Relaxed point defects in ScHf5N4 (C2/m)

Each is one defect in a periodic cell, named by the atoms that it adds and removes. Nearby atoms may have rearranged, and its site needn't be the most stable one. Unless it was free, the lattice is the bulk crystal's, which may come from another functional.

Co in place of one Sc atom (CoHf30N24Sc5, net moment 2.4 μB), relaxed in r2SCAN:
60
Lattice="5.2096 -4.8438 6.2962 5.2096 4.8438 6.2962 -3.1993 0 12.6114" pbc="T T T"
Co 0 0 0
N 3.1 -1.629 5.634
N 3.1 1.629 5.634
Sc 5.21 -1.629 6.296
Sc -1.6 0 6.306
Sc 5.21 1.629 6.296
N 0.566 0 6.7
Hf 2.756 -3.246 7.135
Hf 2.732 0 7.134
Hf 2.756 3.246 7.135
N 4.76 -3.192 7.928
N 4.771 0 7.877
N 4.76 3.192 7.928
Hf 0.319 -1.62 8.269
Hf 0.319 1.62 8.269
Hf 6.841 -3.256 8.371
Hf 6.874 0 8.386
Hf 6.841 3.256 8.371
Hf 4.139 -1.601 9.415
Hf 4.139 1.601 9.415
Hf -2.143 0 9.503
Hf 1.682 0 10.633
N 3.889 -3.228 10.987
N 3.886 0 10.997
N 3.889 3.228 10.987
Hf 6.05 -3.225 11.495
Hf 6.036 0 11.485
Hf 6.05 3.225 11.495
N 8.298 0 11.928
N 1.43 -1.613 12.206
N 1.43 1.613 12.206
Sc 3.61 -1.616 12.602
Sc 3.61 1.616 12.602
N 5.789 -1.613 12.998
N 5.789 1.613 12.998
N -1.078 0 13.275
Hf 1.169 -3.225 13.709
Hf 1.184 0 13.719
Hf 1.169 3.225 13.709
N 3.331 -3.228 14.217
N 3.334 0 14.207
N 3.331 3.228 14.217
Hf 5.538 0 14.571
Hf 9.363 0 15.701
Hf 3.08 -1.601 15.789
Hf 3.08 1.601 15.789
Hf 0.378 -3.256 16.832
Hf 0.346 0 16.818
Hf 0.378 3.256 16.832
Hf 6.901 -1.62 16.935
Hf 6.901 1.62 16.935
N 2.46 -3.192 17.276
N 2.449 0 17.327
N 2.46 3.192 17.276
Hf 4.464 -3.246 18.068
Hf 4.488 0 18.07
Hf 4.464 3.246 18.068
N 6.653 0 18.504
N 4.12 -1.629 19.57
N 4.12 1.629 19.57

Co in place of one Hf atom (CoHf29N24Sc6, net moment 1.9 μB), relaxed in r2SCAN:
60
Lattice="5.2096 -4.8438 6.2962 5.2096 4.8438 6.2962 -3.1993 0 12.6114" pbc="T T T"
Hf 3.467 -3.198 4.253
Hf 3.467 3.198 4.253
N 3.049 -1.643 5.705
N 3.049 1.643 5.705
Sc 5.192 -1.603 6.275
Sc -1.594 0 6.313
Sc 5.192 1.603 6.275
N 0.587 0 6.744
Hf 2.757 0 7.141
N 4.814 -3.218 7.884
N 4.815 0 7.857
N 4.814 3.218 7.884
Hf 0.272 -1.612 8.305
Hf 0.272 1.612 8.305
Hf 4.282 -1.616 9.415
Hf 4.282 1.616 9.415
Hf -2.261 0 9.496
Hf 1.744 0 10.622
N 3.918 -3.227 11.008
N 3.914 0 10.995
N 3.918 3.227 11.008
Hf 6.08 -3.237 11.543
Hf 6.08 3.237 11.543
Hf 6.047 0 11.556
N 8.277 0 11.997
N 1.452 -1.604 12.158
N 1.452 1.604 12.158
Sc 3.608 -1.618 12.613
Sc 10.408 0 12.608
Sc 3.608 1.618 12.613
N 5.763 -1.62 13.054
N 5.763 1.62 13.054
N -1.066 0 13.233
Hf 7.936 -1.588 13.536
Hf 7.936 1.588 13.536
Hf 1.155 -3.229 13.668
Hf 1.142 0 13.686
Hf 1.155 3.229 13.668
N 3.3 -3.227 14.221
N 3.285 0 14.235
N 3.3 3.227 14.221
Hf 5.484 0 14.608
Hf -1.462 -1.605 14.694
Hf -1.462 1.605 14.694
Hf 9.493 0 15.733
Hf 2.909 -1.601 15.799
Hf 2.909 1.601 15.799
Co 0.415 0 16.54
Hf 6.965 -1.613 16.909
Hf 6.965 1.613 16.909
N 2.388 -3.217 17.321
N 2.444 0 17.288
N 2.388 3.217 17.321
Hf 4.478 -3.226 18.015
Hf 4.491 0 18.003
Hf 4.478 3.226 18.015
N 6.67 0 18.45
N 4.128 -1.616 19.493
N 4.128 1.616 19.493
Hf 3.753 0 20.966

Co in place of one N atom (CoHf30N23Sc6), relaxed in r2SCAN:
60
Lattice="5.2096 -4.8438 6.2962 5.2096 4.8438 6.2962 -3.1993 0 12.6114" pbc="T T T"
N 3.09 -1.599 5.626
N 3.09 1.599 5.626
N 0.558 0 6.717
Hf 2.72 0 7.095
N 4.718 -3.191 7.892
N 4.742 0 7.851
N 4.718 3.191 7.892
Hf 0.322 -1.61 8.282
Hf 0.322 1.61 8.282
Hf 6.838 0 8.378
Hf 6.767 -3.058 8.478
Hf 6.767 3.058 8.478
Hf 4.118 -1.6 9.4
Hf 4.118 1.6 9.4
Hf -2.175 0 9.512
Hf 1.694 0 10.658
N 3.89 -3.235 10.994
N 3.892 0 10.982
N 3.89 3.235 10.994
Hf 6.047 -3.224 11.5
Hf 6.057 0 11.48
Hf 6.047 3.224 11.5
N 8.301 0 11.936
N 1.491 -1.654 12.185
N 1.491 1.654 12.185
Sc 3.638 -1.638 12.596
Sc 10.382 0 12.591
Sc 3.638 1.638 12.596
N 5.774 -1.611 13.002
N 5.774 1.611 13.002
Hf 7.929 -1.621 13.423
Hf 7.929 1.621 13.423
Co -0.935 0 13.479
Hf 1.162 -3.209 13.726
Hf 1.346 0 13.7
Hf 1.162 3.209 13.726
N 3.344 -3.24 14.23
N 3.431 0 14.207
N 3.344 3.24 14.23
Hf 5.557 0 14.574
Hf 9.366 0 15.702
Hf 3.052 -1.61 15.795
Hf 3.052 1.61 15.795
Hf 0.308 0 16.666
Hf 0.346 -3.223 16.814
Hf 0.346 3.223 16.814
Hf 6.93 -1.599 16.926
Hf 6.93 1.599 16.926
N 2.456 -3.211 17.315
N 2.43 0 17.311
N 2.456 3.211 17.315
Hf 4.5 0 18.027
Hf 4.497 -3.128 18.053
Hf 4.497 3.128 18.053
N 6.66 0 18.529
Sc 1.986 -1.589 18.867
Sc 8.815 0 18.909
Sc 1.986 1.589 18.867
N 4.118 -1.543 19.545
N 4.118 1.543 19.545
